Relaxed structures: Fm-3m Al(111) on I4/mmm Ca4Bi2O(001)

10 cells of Al(111) on 3 of Ca4Bi2O(001), with [1-21] along [010]; the film is strained by +0.7% and −3.1% in the plane and +1.2% along its normal. The learned potential PET-MAD placed the film on the substrate, for up to three pairs of terminations. DFT then relaxed up to 6 Å on each side of the interface, with the rest of the substrate held and the rest of the film rigid, and the same atoms of each slab alone.

The interface (Al60Bi18Ca36O9), relaxed in r2SCAN+rVV10:
123
Lattice="4.7218 0 0 0 14.1655 0 0 0 50.4" pbc="T T F"
Ca 4.719 0 7.153
Ca 4.719 4.722 7.153
Ca 4.719 9.444 7.153
Bi 2.355 2.361 7.297
Bi 2.355 7.083 7.297
Bi 2.355 11.805 7.297
O 4.721 4.72 9.615
O 4.721 9.442 9.615
O 4.721 14.164 9.615
Ca 2.358 -0.001 9.678
Ca 0 2.36 9.68
Ca 2.358 4.721 9.678
Ca 0 7.082 9.68
Ca 2.358 9.443 9.678
Ca 0 11.803 9.68
Bi 2.361 2.361 11.998
Bi 2.361 7.083 11.998
Bi 2.361 11.805 11.998
Ca 0 0 12.369
Ca 0 4.722 12.369
Ca 0 9.444 12.369
Ca 2.361 2.361 15.227
Ca 2.361 7.083 15.227
Ca 2.361 11.805 15.227
Bi 0 0 15.598
Bi 0 4.722 15.598
Bi 0 9.444 15.598
Ca 2.361 0 17.914
Ca 0 2.361 17.914
O 2.361 2.361 17.914
Ca 2.361 4.722 17.914
Ca 0 7.083 17.914
O 2.361 7.083 17.914
Ca 2.361 9.444 17.914
Ca 0 11.805 17.914
O 2.361 11.805 17.914
Bi 0 0 20.231
Bi 0 4.722 20.231
Bi 0 9.444 20.231
Ca 2.361 2.361 20.602
Ca 2.361 7.083 20.602
Ca 2.361 11.805 20.602
Ca 0 0 23.46
Ca 0 4.722 23.46
Ca 0 9.444 23.46
Bi 2.361 2.361 23.831
Bi 2.361 7.083 23.831
Bi 2.361 11.805 23.831
O 0.001 -0.001 26.058
Ca 0.002 2.358 26.105
O 0.004 4.716 26.069
Ca 2.364 4.715 26.119
Ca 0.003 7.084 26.119
O 0.004 9.451 26.065
Ca 2.364 9.453 26.112
Ca 0.002 11.806 26.1
Ca 2.363 14.163 26.087
Bi 2.365 2.334 28.424
Bi 2.365 7.088 28.4
Bi 2.365 11.827 28.428
Ca 0.004 14.154 28.79
Ca 4.717 4.694 28.878
Ca 4.719 9.483 28.863
Al 2.504 7.177 31.323
Al 2.496 1.518 31.407
Al 2.497 12.839 31.463
Al 2.503 4.351 31.668
Al 2.504 10.003 31.651
Al 0.13 11.434 31.741
Al 0.129 2.917 31.76
Al 0.133 5.791 31.831
Al 0.134 8.565 31.843
Al 0.126 0.1 31.852
Al 1.808 0.096 33.982
Al 1.782 2.91 33.984
Al 1.793 5.772 34.001
Al 1.797 8.586 34.001
Al 1.779 11.442 33.982
Al 4.122 12.838 34.047
Al 4.121 1.516 34.052
Al 4.131 4.338 34.053
Al 4.116 7.177 34.067
Al 4.13 10.02 34.051
Al 3.361 0.095 36.346
Al 1 1.512 36.346
Al 3.361 2.928 36.346
Al 1 4.345 36.346
Al 3.361 5.761 36.346
Al 1 7.178 36.346
Al 3.361 8.594 36.346
Al 1 10.011 36.346
Al 3.361 11.428 36.346
Al 1 12.844 36.346
Al 0.213 0.095 38.67
Al 2.574 1.512 38.67
Al 0.213 2.928 38.67
Al 2.574 4.345 38.67
Al 0.213 5.761 38.67
Al 2.574 7.178 38.67
Al 0.213 8.594 38.67
Al 2.574 10.011 38.67
Al 0.213 11.428 38.67
Al 2.574 12.844 38.67
Al 1.82 0.091 40.987
Al 4.181 1.507 40.987
Al 1.82 2.924 40.987
Al 4.181 4.34 40.987
Al 1.82 5.757 40.987
Al 4.181 7.174 40.987
Al 1.82 8.59 40.987
Al 4.181 10.007 40.987
Al 1.82 11.423 40.987
Al 4.181 12.84 40.987
Al 3.411 0.084 43.323
Al 1.05 1.5 43.323
Al 3.411 2.917 43.323
Al 1.05 4.333 43.323
Al 3.411 5.75 43.323
Al 1.05 7.166 43.323
Al 3.411 8.583 43.323
Al 1.05 9.999 43.323
Al 3.411 11.416 43.323
Al 1.05 12.833 43.323

The strained slab of Fm-3m Al(111) alone (Al60), relaxed in r2SCAN+rVV10:
60
Lattice="4.7218 0 0 0 14.1655 0 0 0 25.6" pbc="T T F"
Al 0.199 0.103 6.986
Al 2.559 1.52 6.986
Al 0.199 2.936 6.986
Al 2.559 4.353 6.986
Al 0.199 5.769 6.986
Al 2.559 7.186 6.986
Al 0.199 8.602 6.986
Al 2.559 10.019 6.986
Al 0.199 11.436 6.986
Al 2.559 12.852 6.986
Al 1.791 0.1 9.322
Al 4.152 1.516 9.322
Al 1.791 2.933 9.322
Al 4.152 4.349 9.322
Al 1.791 5.766 9.322
Al 4.152 7.182 9.322
Al 1.791 8.599 9.322
Al 4.152 10.015 9.322
Al 1.791 11.432 9.322
Al 4.152 12.848 9.322
Al 3.391 0.1 11.637
Al 1.03 1.516 11.637
Al 3.391 2.933 11.637
Al 1.03 4.35 11.637
Al 3.391 5.766 11.637
Al 1.03 7.183 11.637
Al 3.391 8.599 11.637
Al 1.03 10.016 11.637
Al 3.391 11.432 11.637
Al 1.03 12.849 11.637
Al 0.243 0.1 13.961
Al 2.604 1.516 13.961
Al 0.243 2.933 13.961
Al 2.604 4.35 13.961
Al 0.243 5.766 13.961
Al 2.604 7.183 13.961
Al 0.243 8.599 13.961
Al 2.604 10.016 13.961
Al 0.243 11.432 13.961
Al 2.604 12.849 13.961
Al 1.85 0.096 16.278
Al 4.211 1.512 16.278
Al 1.85 2.929 16.278
Al 4.211 4.345 16.278
Al 1.85 5.762 16.278
Al 4.211 7.178 16.278
Al 1.85 8.595 16.278
Al 4.211 10.012 16.278
Al 1.85 11.428 16.278
Al 4.211 12.845 16.278
Al 3.441 0.089 18.614
Al 1.08 1.505 18.614
Al 3.441 2.922 18.614
Al 1.08 4.338 18.614
Al 3.441 5.755 18.614
Al 1.08 7.171 18.614
Al 3.441 8.588 18.614
Al 1.08 10.004 18.614
Al 3.441 11.421 18.614
Al 1.08 12.838 18.614
